Relaxed surfaces of Al2V4O13 (C2/m)

Miller indices refer to the conventional cell with roughly a = 11.6 Å, b = 3.6 Å, c = 31.2 Å, beta = 101.0°. A slab's termination, or an adsorbate's site, needn't be the most stable one. Unless it was free, the lattice is the bulk crystal's, which may come from another functional.

A (001) slab (6 Al, 39 O and 12 V atoms), relaxed in r2SCAN with the first 42 atoms held:
57
Lattice="3.5863 0 0 1.7931 5.8143 0 0 0 45.0941" pbc="T T F"
O 1.793 4.046 11.567
V 1.793 4.046 13.148
O 3.586 0.007 13.455
O 3.586 3.622 13.508
O 1.793 2.049 13.558
V 3.586 1.665 13.963
O 1.793 4.112 15.481
O 3.586 1.584 15.568
V 1.793 4.059 17.092
O 3.586 3.588 17.382
Al 3.586 1.7 17.544
O 1.793 5.68 17.634
O 1.793 2.005 17.688
O 3.586 1.718 19.503
O 1.793 3.866 19.557
Al 1.793 2.028 19.726
O 1.793 0.121 19.803
V 1.793 5.471 20.062
O 1.793 2.171 21.598
O 1.793 5.412 21.702
V 1.793 2.101 23.236
O 3.586 1.649 23.493
Al 1.793 5.553 23.579
O 1.793 0.057 23.793
O 1.793 3.712 23.757
O 1.793 1.914 25.624
O 1.793 5.568 25.589
Al 1.793 0.072 25.803
O 3.586 3.976 25.889
V 1.793 3.524 26.145
O 1.793 0.213 27.679
O 1.793 3.454 27.784
V 1.793 0.155 29.32
O 1.793 5.504 29.579
Al 1.793 3.597 29.656
O 1.793 1.759 29.824
O 3.586 3.907 29.879
O 1.793 3.62 31.694
O 3.586 5.76 31.748
Al 3.586 3.925 31.837
O 3.586 2.037 32
V 1.793 1.566 32.29
O 1.793 4.09 7.251
V 1.793 4.1 8.809
O 3.586 0.046 9.212
O 1.793 2.112 9.273
O 3.586 3.691 9.254
V 3.586 1.733 9.748
O 3.586 1.686 11.323
O 3.586 4.077 33.801
O 1.793 1.495 33.902
V 3.586 3.951 35.401
O 1.793 3.576 35.837
O 3.586 2.017 35.901
O 3.586 5.565 36.033
V 1.793 1.57 36.275
O 1.793 1.623 37.835

A (110) slab (18 Al, 117 O and 36 V atoms), relaxed in r2SCAN with the first 57 atoms held:
171
Lattice="6.0845 0 0 0.3478 30.847 0 0 0 24.4421" pbc="T T F"
O 1.946 22.635 10.701
O 3.799 16.502 10.921
O 1.914 26.503 10.914
O 5.672 10.393 11.149
O 3.734 20.486 11.13
O 1.84 30.718 11.133
Al 3.751 22.441 11.248
O 1.429 4.125 11.358
O 5.61 14.377 11.359
O 3.862 24.412 11.395
Al 5.625 16.384 11.479
V 3.784 26.016 11.463
O 1.388 8.249 11.582
O 5.76 18.255 11.628
O 3.745 28.67 11.604
Al 1.41 10.284 11.706
V 5.704 19.893 11.705
V 3.729 30.243 11.689
O 3.338 2.104 11.831
O 5.504 22.321 11.782
V 3.338 3.682 11.922
O 1.546 12.15 11.855
V 1.48 13.787 11.928
O 1.3 16.174 12.01
O 5.368 26.495 11.98
O 3.401 6.01 12.075
V 3.35 7.619 12.152
O 3.166 10.084 12.237
O 1.153 20.37 12.206
O 5.375 30.65 12.221
V 0.968 22.834 12.29
O 3.018 14.28 12.432
O 0.917 24.443 12.367
O 5.035 3.959 12.462
V 2.839 16.667 12.514
V 0.98 26.772 12.52
O 2.772 18.304 12.587
O 0.981 28.35 12.611
O 4.899 8.133 12.66
V 4.699 10.56 12.738
Al 2.909 20.17 12.737
V 0.59 0.211 12.753
O 0.573 1.784 12.838
O 4.643 12.199 12.814
O 2.931 22.205 12.86
V 0.535 4.438 12.979
O 0.456 6.042 13.047
Al 4.778 14.07 12.964
O 4.793 16.077 13.083
O 2.889 26.329 13.084
Al 0.568 8.013 13.195
O 0.585 9.968 13.312
O 4.731 20.061 13.293
O 2.827 30.583 13.309
O 2.405 3.951 13.529
O 0.519 13.952 13.521
O 2.372 7.819 13.741
O 4.569 3.78 7.256
O 3.167 22.852 7.276
O 3.316 26.625 7.416
O 4.971 16.785 7.512
O 4.958 20.746 7.667
O 2.838 0.29 7.76
O 0.714 10.767 7.765
O 0.742 14.719 7.876
O 0.711 18.578 7.937
Al 4.861 22.626 7.907
O 5.02 24.53 7.926
O 2.32 4.609 8.072
O 4.306 6.558 8.143
O 2.532 8.711 8.111
O 2.573 12.519 8.149
Al 0.609 16.677 8.125
O 0.563 22.418 8.062
O 4.805 28.97 8.134
V 4.796 26.14 8.167
O 2.385 16.424 8.309
V 0.538 20.203 8.333
O 0.431 26.729 8.252
V 4.079 4.707 8.426
Al 2.441 10.628 8.352
V 4.731 30.521 8.422
V 2.366 14.141 8.541
O 0.036 0.208 8.595
O 4.22 10.328 8.552
V 4.182 8.166 8.745
O 2.192 20.646 8.672
V 2.157 22.978 8.673
O 4.03 14.631 8.872
V 3.98 16.875 8.903
O 2.036 24.598 8.869
V 2.074 26.856 8.938
O 5.872 8.567 9.064
O 3.859 18.522 9.14
O 2.178 28.426 9.052
V 1.695 0.501 9.231
O 5.91 4.527 9.25
V 5.823 10.822 9.163
Al 3.902 20.357 9.264
O 1.69 2.055 9.416
O 5.657 12.469 9.376
Al 5.744 14.312 9.486
O 4.048 22.341 9.467
V 1.414 4.815 9.601
O 1.489 6.465 9.698
Al 1.48 8.275 9.715
O 5.912 16.274 9.686
O 4.061 26.465 9.693
O 1.671 10.219 9.919
O 5.845 20.211 9.876
O 3.969 30.833 9.971
O 3.504 4.19 10.147
O 1.616 14.118 10.086
O 3.523 8.033 10.291
O 0.795 22.421 14.151
O 0.814 26.264 14.295
O 2.702 16.336 14.356
O 2.648 20.234 14.523
O 0.697 30.467 14.471
O 4.558 10.243 14.566
O 0.258 3.989 14.749
Al 2.839 22.179 14.727
O 2.83 23.989 14.744
O 4.491 14.18 14.757
V 2.904 25.639 14.842
O 0.271 8.112 14.975
Al 4.659 16.142 14.956
O 2.629 28.399 15.026
O 4.746 17.985 15.066
Al 0.417 10.097 15.178
O 4.493 25.927 15.192
V 2.623 29.953 15.211
O 0.46 11.932 15.302
V 4.58 19.632 15.279
O 2.14 2.027 15.39
O 4.531 21.887 15.378
V 2.245 3.598 15.504
V 0.338 13.579 15.539
O 2.283 5.856 15.573
O 0.288 15.823 15.57
V 6.221 22.288 15.697
V 2.161 7.476 15.77
O 2.126 9.808 15.77
O 4.283 30.246 15.847
V 1.953 16.313 15.901
O 6.183 20.126 15.89
V 6.324 25.747 16.016
V 6.02 30.779 16.021
V 3.781 10.251 16.109
O 1.934 14.03 16.133
Al 1.877 19.826 16.09
O 3.888 3.725 16.19
O 5.598 1.484 16.308
V 5.607 4.314 16.275
Al 3.71 13.777 16.317
O 1.746 17.935 16.293
O 1.786 21.743 16.331
O 6.097 23.896 16.299
O 3.756 8.035 16.381
O 1.999 25.845 16.37
O 5.383 5.924 16.516
Al 5.542 7.828 16.535
O 3.607 11.875 16.506
O 3.576 15.735 16.566
O 3.605 19.687 16.677
O 1.48 30.164 16.682
O 5.445 9.708 16.775
O 5.432 13.669 16.93
O 1.002 3.829 17.027
O 1.152 7.602 17.166
O 5.834 26.674 17.187

A (10-1) slab (12 Al, 78 O and 24 V atoms), relaxed in r2SCAN with the first 45 atoms held:
114
Lattice="3.5863 0 0 0 31.3058 0 0 0 27.873" pbc="T T F"
O 1.793 3.051 11.664
V 1.793 25.367 11.722
O 1.793 13.22 11.852
O 0 15.365 11.975
O 0 25.697 12.172
O 1.793 27.975 12.24
V 1.793 29.521 12.54
O 1.793 7.136 12.554
O 0 9.316 12.693
O 0 19.469 12.882
O 1.793 21.659 13
O 0 29.876 13.002
O 1.793 0.875 13.071
V 1.793 9.487 13.196
V 1.793 2.43 13.355
O 1.793 11.09 13.549
O 0 13.23 13.473
V 0 21.859 13.515
O 1.793 4.737 13.709
Al 1.793 12.962 13.747
O 1.793 25.463 13.729
O 0 2.708 13.837
Al 0 15.21 13.819
O 0 23.434 13.857
O 0 17.081 14.017
V 1.793 6.312 14.052
O 1.793 14.942 14.093
V 0 25.742 14.211
V 0 18.684 14.37
O 0 27.296 14.495
O 0 6.513 14.567
O 1.793 29.601 14.564
O 1.793 8.703 14.684
O 1.793 18.855 14.873
O 0 21.035 15.012
V 0 29.956 15.026
O 0 0.197 15.327
O 1.793 2.474 15.394
O 1.793 12.806 15.591
O 0 14.951 15.714
V 0 2.804 15.844
O 0 25.12 15.902
O 0 4.368 16.213
O 1.793 6.53 16.179
V 1.793 15.122 16.205
O 0 22.682 7.196
V 1.793 23.006 7.76
O 1.793 24.615 7.959
O 0 26.554 8.044
V 1.793 26.761 8.517
O 1.793 28.356 8.675
O 0 30.561 8.814
O 1.793 22.288 9.266
V 1.793 30.848 9.287
O 1.793 1.132 9.394
O 0 3.587 9.642
O 0 13.868 9.884
O 1.793 15.937 9.936
V 1.793 3.82 10.154
O 1.793 26.195 10.21
O 0 7.719 10.315
O 1.793 5.458 10.374
V 0 16.088 10.462
O 0 17.748 10.707
O 1.793 19.912 10.715
Al 1.793 7.352 10.77
O 0 11.361 10.753
Al 0 9.556 10.882
O 1.793 9.292 10.98
Al 1.793 21.761 11.029
O 1.793 30.289 10.954
Al 0 19.562 11.067
V 0 13.004 11.249
O 0 21.597 11.355
O 1.793 23.803 11.377
Al 0 6.237 16.494
O 1.793 16.723 16.546
Al 1.793 8.473 16.574
O 0 18.887 16.576
O 0 29.162 16.648
O 1.793 10.395 16.66
Al 1.793 18.659 16.82
Al 0 20.848 16.781
O 0 8.22 16.87
V 1.793 11.979 17.039
O 1.793 20.545 17.2
O 0 22.747 17.205
O 0 1.981 17.286
V 0 24.375 17.431
O 0 12.157 17.521
O 1.793 14.339 17.726
O 1.793 24.6 17.943
O 0 26.841 18.025
V 0 28.421 18.216
O 0 5.91 18.329
O 1.793 8.481 18.476
O 1.793 18.179 18.684
O 1.793 28.742 18.719
O 1.793 2.827 18.867
V 0 8.653 19.036
V 0 2.493 19.169
O 1.793 12.197 19.208
Al 0 11.993 19.347
Al 1.793 14.118 19.522
O 0 10.234 19.628
O 0 1.182 20.031
V 0 5.663 19.985
O 0 13.732 19.957
O 1.793 15.872 20.043
V 1.793 17.526 20.181
O 0 4.008 20.305
O 1.793 5.907 20.413
O 0 7.751 20.376
O 0 17.85 20.729

A (111) slab (24 Al, 156 O and 48 V atoms), relaxed in r2SCAN with the first 112 atoms held:
228
Lattice="6.0845 0 0 1.4047 31.2315 0 0 0 29.5358" pbc="T T F"
V 1.647 0.347 11.617
O 4.458 6.186 11.579
O 4.856 16.74 11.581
O 6.092 4.104 11.738
Al 2.467 10.474 11.679
V 4.407 7.777 11.831
O 6.667 14.58 11.783
O 1.63 1.901 11.874
O 2.603 12.312 12.032
O 3.003 22.861 12.034
Al 6.682 16.562 12.122
O 4.94 31.045 12.118
O 4.223 10.217 12.185
O 4.791 20.678 12.225
V 1.591 4.524 12.305
V 2.537 13.931 12.285
O 5.956 8.231 12.392
O 1.513 6.11 12.548
O 6.817 18.405 12.475
O 2.357 16.295 12.628
Al 4.808 22.608 12.556
V 5.756 10.636 12.736
V 6.761 20.026 12.731
O 2.971 26.682 12.669
O 3.461 3.979 12.798
O 4.075 14.366 12.839
Al 1.625 8.053 12.911
O 4.919 24.551 12.919
O 5.7 12.256 12.992
O 6.561 22.43 13.074
O 1.642 9.984 13.242
V 3.896 16.73 13.182
V 4.841 26.138 13.162
Al 5.835 14.1 13.345
O 2.21 20.444 13.281
O 2.897 30.848 13.349
O 3.429 7.801 13.432
O 3.829 18.349 13.434
V 2.025 22.885 13.636
O 4.802 28.76 13.592
O 5.849 16.081 13.684
O 6.425 26.558 13.728
Al 3.966 20.188 13.787
V 4.786 30.314 13.849
O 1.576 13.921 13.886
O 1.974 24.476 13.888
O 1.429 3.82 14.038
O 3.987 22.196 14.133
O 3.338 1.76 14.288
O 5.788 20.018 14.329
V 2.037 26.773 14.295
O 6.432 30.661 14.423
O 5.672 10.073 14.517
V 3.338 3.318 14.551
O 2.037 28.332 14.558
O 1.388 7.895 14.713
O 3.946 26.271 14.808
O 3.401 5.615 14.958
O 3.799 16.17 14.96
V 1.995 31.008 14.997
O 5.035 3.534 15.118
Al 1.41 9.903 15.059
V 3.35 7.206 15.211
O 5.61 14.01 15.162
O 0.573 1.331 15.254
O 1.546 11.742 15.412
O 1.946 22.291 15.414
Al 5.625 15.992 15.501
O 3.884 30.475 15.497
O 3.166 9.647 15.565
O 3.734 20.107 15.604
V 0.535 3.954 15.684
V 1.48 13.361 15.664
O 4.899 7.661 15.772
O 0.456 5.54 15.927
O 5.76 17.835 15.855
Al 3.751 22.038 15.935
O 1.3 15.725 16.007
O 1.914 26.112 16.048
V 4.699 10.066 16.115
V 5.704 19.455 16.11
O 2.405 3.409 16.177
O 3.018 13.796 16.219
Al 0.568 7.483 16.29
O 3.862 23.981 16.298
O 4.643 11.686 16.371
O 5.504 21.86 16.454
V 3.784 25.567 16.541
O 0.585 9.414 16.621
V 2.839 16.16 16.561
Al 4.778 13.529 16.724
O 1.153 19.874 16.661
O 1.84 30.278 16.728
O 2.372 7.23 16.812
O 2.772 17.779 16.814
V 7.053 22.315 17.015
O 3.745 28.19 16.972
O 4.793 15.511 17.063
O 5.368 25.987 17.108
Al 2.909 19.618 17.167
V 3.729 29.744 17.229
O 6.604 13.351 17.265
O 7.002 23.906 17.267
O 0.372 3.25 17.418
O 2.931 21.626 17.512
O 2.281 1.189 17.667
O 4.731 19.448 17.708
V 7.065 26.203 17.675
O 5.375 30.091 17.802
V 2.281 2.748 17.93
O 4.615 9.503 17.897
O 7.065 27.761 17.938
O 5.616 4.752 6.392
O 3.364 5.141 7.509
V 5.157 5.399 7.74
O 5.308 7.217 7.667
O 1.763 11.427 7.82
O 3.571 9.343 7.942
O 6.021 17.404 8.238
Al 3.494 11.238 8.378
O 3.642 13.119 8.368
O 1.79 15.312 8.365
V 5.234 8.757 8.505
O 0.848 5.076 8.551
O 5.27 10.863 8.553
O 4.213 23.463 8.675
O 0.845 9.064 8.82
Al 1.661 17.238 8.823
O 1.77 19.137 8.836
O 6.01 21.317 8.815
V 2.426 5.318 9.001
V 3.421 14.683 8.96
O 3.436 16.936 8.98
O 2.55 6.945 9.246
V 0.795 11.328 9.225
O 4.361 27.18 9.212
Al 5.911 23.159 9.26
Al 2.528 8.753 9.444
O 5.084 15.12 9.351
V 1.594 20.708 9.415
O 1.614 22.933 9.402
O 4.646 4.602 9.455
O 6.083 25.052 9.48
O 0.605 12.934 9.595
V 5.031 17.337 9.635
O 3.246 21.106 9.802
O 2.721 10.659 9.889
Al 0.716 14.748 9.915
V 5.855 26.623 9.896
O 2.683 0.327 10.009
O 4.629 8.39 10.021
O 4.899 18.948 10.037
O 1.471 27.226 10.039
O 5.817 29.571 9.953
V 3.203 23.431 10.083
O 0.887 16.657 10.332
Al 4.955 20.76 10.359
O 3.074 25.025 10.444
O 2.673 14.456 10.492
V 5.703 31.042 10.524
O 2.488 4.414 10.638
V 3.128 27.243 10.723
O 4.414 2.313 10.751
O 5.104 22.704 10.779
O 6.902 20.532 10.949
O 0.023 0.067 10.979
V 4.405 3.882 11.036
O 3.25 28.781 11.042
O 0.633 10.674 11.103
O 2.473 8.539 11.282
O 5.132 26.774 11.456
O 6.362 7.37 18.072
O 2.899 25.692 18.14
O 2.7 15.635 18.346
V 7.04 30.44 18.306
O 2.274 5.068 18.402
Al 0.427 9.312 18.495
O 4.492 13.444 18.514
O 5.603 0.747 18.65
O 3.886 2.905 18.661
V 2.175 6.644 18.781
O 6.555 11.133 18.815
O 6.882 21.709 18.814
Al 4.66 15.365 18.935
O 2.648 19.488 18.947
O 2.821 29.864 18.921
V 5.653 3.397 18.969
O 2.148 8.974 19.036
V 6.432 12.745 19.216
O 4.748 17.189 19.24
O 5.434 4.974 19.388
O 3.778 7.122 19.448
V 3.803 9.363 19.43
Al 2.838 21.403 19.365
O 6.929 25.5 19.378
O 6.377 14.99 19.509
Al 5.56 6.891 19.592
V 4.582 18.804 19.625
O 2.84 23.207 19.565
O 1.003 2.808 19.652
V 2.912 24.837 19.846
O 1.941 13.132 19.859
V 1.953 15.441 19.886
O 6.76 29.568 19.923
O 5.452 8.751 20.046
O 3.628 10.944 19.979
Al 3.716 12.854 20.014
O 4.532 21.043 19.975
O 1.168 6.628 20.192
O 4.505 25.079 20.219
O 6.185 19.237 20.291
V 6.219 21.399 20.337
O 2.662 27.454 20.353
O 3.573 14.792 20.479
O 1.748 17.01 20.451
Al 1.88 18.913 20.46
O 5.437 12.691 20.61
V 2.619 28.993 20.673
O 1.789 20.795 20.905
O 3.608 18.709 21.023
V 6.334 24.796 21.033
O 6.096 22.929 21.115
O 4.258 29.316 21.329
O 2.006 24.844 21.394
V 6.019 29.812 21.488
O 4.605 0.117 21.811
O 1.484 29.133 22.122
O 5.842 25.585 22.298

A (11-1) slab (18 Al, 117 O and 36 V atoms), relaxed in r2SCAN with the first 74 atoms held:
171
Lattice="6.0845 0 0 -0.7091 30.8408 0 0 0 26.7546" pbc="T T F"
O -0.167 23.075 11.17
O 3.842 8.695 11.303
V 1.615 30.745 11.308
O 1.632 29.172 11.397
O 5.547 14.574 11.513
O 3.978 4.525 11.57
V 1.67 26.519 11.552
O 5.612 10.591 11.748
Al 1.637 22.942 11.734
O 1.748 24.918 11.662
O 3.971 0.368 11.791
Al 5.595 8.635 11.848
O 1.62 20.987 11.834
O 5.484 6.66 11.92
V 5.562 5.058 12.03
O 3.255 27.053 12.013
O 1.686 17.004 12.069
O 5.601 2.405 12.185
V 5.617 0.833 12.275
O 3.39 22.882 12.279
O 1.315 8.503 12.412
O 4.951 28.966 12.434
V 3.59 20.461 12.471
V 4.951 27.388 12.519
O 1.348 4.635 12.631
Al 3.511 16.948 12.636
O 3.646 18.824 12.577
O 4.888 25.057 12.625
O 3.497 14.94 12.74
V 4.939 23.449 12.727
O 1.422 0.422 12.88
O 5.123 20.99 12.916
O 3.558 10.958 12.973
O 0.775 27.01 13.129
O 5.271 16.799 13.187
V 5.45 14.417 13.371
O 0.817 22.886 13.363
Al 5.38 10.911 13.538
O 5.517 12.782 13.48
O 0.659 18.98 13.525
Al 0.795 20.851 13.466
O 5.359 8.876 13.641
V 0.725 17.345 13.633
O 0.905 14.963 13.817
O 5.4 4.752 13.876
O 2.618 20.804 14.032
O 5.463 0.499 14.124
O 1.052 10.771 14.088
V 1.236 8.313 14.277
O 2.679 16.821 14.265
O 1.287 6.705 14.38
O 2.529 12.938 14.428
Al 2.664 14.814 14.368
O 4.828 27.126 14.374
V 1.224 4.374 14.486
V 2.585 11.301 14.533
O 1.224 2.796 14.571
O 4.86 23.259 14.592
V 1.267 0.088 14.73
O 2.785 8.879 14.725
O 0.575 29.357 14.819
O 4.49 14.758 14.935
O 2.921 4.709 14.992
V 0.613 26.703 14.974
O 0.692 25.102 15.085
O 2.914 0.553 15.213
O 4.556 10.775 15.17
Al 0.58 23.127 15.156
O 4.427 6.844 15.342
Al 4.539 8.819 15.27
O 0.563 21.171 15.256
O 2.198 27.237 15.435
V 4.505 5.243 15.452
O 0.629 17.188 15.491
O 1.933 0.352 7.302
O 1.319 26.665 7.441
O 1.089 22.875 7.722
O 5.164 0.427 8.091
O 2.819 29.112 8.063
V 2.743 30.689 8.09
O 2.975 24.614 8.201
O 4.489 26.849 8.218
V 2.782 26.249 8.263
O 2.852 20.845 8.373
Al 2.778 22.742 8.391
O 4.564 22.512 8.551
V 0.755 0.779 8.699
O 0.771 2.331 8.687
O 2.861 16.882 8.65
O 0.146 28.648 8.811
O 4.682 18.733 8.87
V 0.052 27.075 8.893
V 4.522 20.395 9.09
V 0.079 23.162 9.09
O -0.041 24.785 9.086
O 4.749 14.865 9.232
Al 4.583 16.876 9.269
O 2.689 4.287 9.401
O 0.095 20.855 9.388
O 0.27 16.658 9.495
O 2.665 0.405 9.576
O 4.709 10.878 9.579
O 2.059 26.741 9.741
O 0.472 12.679 9.833
V 0.252 14.344 9.989
V 1.864 17.148 10.021
Al 1.805 20.648 9.994
O 1.946 22.643 9.972
O 1.772 18.809 10.077
O 0.493 8.89 10.159
Al 0.369 10.791 10.174
O 1.908 14.885 10.247
O 0.472 4.704 10.518
O 2.265 6.788 10.48
O 2.177 10.513 10.462
O 0.5 0.387 10.635
O 3.74 20.576 10.625
V 2.226 4.946 10.744
O -0.123 26.927 10.823
V 2.169 8.438 10.901
Al 3.636 14.67 10.89
O 3.798 16.623 10.862
V 3.763 11.161 10.976
O 3.572 12.81 10.951
V 4.679 1.04 15.605
O 4.623 2.621 15.709
O 0.271 8.691 15.841
O 2.375 22.922 15.799
O 2.606 18.965 16.04
V 2.433 20.622 16.045
O 2.381 15.133 16.143
Al 2.543 17.107 16.113
V 4.042 23.31 16.128
O 0.223 4.852 16.19
O 0.109 0.482 16.298
V 3.949 26.82 16.254
O 2.44 11.206 16.377
O 3.88 24.967 16.503
O -0.379 27.045 16.486
O 4.039 21.214 16.576
O 4.264 16.872 16.745
Al -0.256 20.938 16.836
O 4.417 12.975 16.925
O -0.385 22.874 16.852
O 4.23 9.131 17.036
Al 4.365 11.135 17.002
V 4.304 14.634 16.985
V -0.154 17.392 17.02
O -0.365 19.056 17.19
O 4.129 5.077 17.271
O 1.474 20.866 17.44
O -0.182 15.152 17.517
O -0.007 10.932 17.592
O 3.509 27.493 17.597
Al 1.591 14.905 17.738
O 1.453 16.897 17.766
V 0.004 8.634 17.926
V 1.647 11.388 17.91
O 0.133 7.008 17.961
V 0.01 4.736 18.105
O 1.481 13.05 18.139
O 5.921 3.192 18.25
O 3.315 14.886 18.358
O 1.599 9.315 18.464
Al 3.388 9.066 18.621
O 3.33 10.952 18.623
V 3.359 5.594 18.733
O 1.709 4.887 18.772
O 3.148 7.229 18.824
O 5.083 8.936 19.287
O 4.76 5.141 19.597
